Relaxed crystal structures

Fe2AsP (P21/m), relaxed in r2SCAN:
{"group": "P2_1/m", "cell": {"a": 5.343, "b": 3.193, "c": 5.928, "beta": 90.2}, "sites": [["Fe", "2e", -0.0012, 0.25, 0.2187], ["Fe", "2e", 0.5053, 0.25, 0.3098], ["P", "2e", 0.2009, 0.25, 0.5688], ["As", "2e", 0.7022, 0.25, 0.926]]}

VFeP2 (P63/mmc), relaxed in r2SCAN:
{"group": "P6_3/mmc", "cell": {"a": 3.184, "c": 11.719}, "sites": [["V", "2b", 0, 0, 0.25], ["Fe", "2a", 0, 0, 0], ["P", "4f", "1/3", "2/3", 0.1206]]}

Fe2SiP (P21), relaxed in r2SCAN:
{"group": "P2_1", "cell": {"a": 4.459, "b": 4.386, "c": 4.391, "beta": 87.94}, "sites": [["Fe", "2a", 0.1294, 0.137, 0.8855], ["Fe", "2a", 0.6254, 0.3781, 0.6328], ["Si", "2a", 0.8414, 0.8499, 0.5857], ["P", "2a", 0.3246, 0.6747, 0.9058]]}

WMo2Fe2P5 (P-6m2), relaxed in r2SCAN:
{"group": "P-6m2", "cell": {"a": 3.238, "c": 15.018}, "sites": [["W", "1a", 0, 0, 0], ["Fe", "2g", 0, 0, 0.1974], ["Mo", "2g", 0, 0, 0.3939], ["P", "2h", "1/3", "2/3", 0.1052], ["P", "2i", "2/3", "1/3", 0.2892], ["P", "1f", "2/3", "1/3", 0.5]]}

WP (Pnma), no spin, relaxed in r2SCAN:
{"group": "Pnma", "cell": {"a": 5.733, "b": 3.267, "c": 6.209}, "sites": [["W", "4c", 0.0137, 0.25, 0.1875], ["P", "4c", 0.1851, 0.25, 0.5673]]}
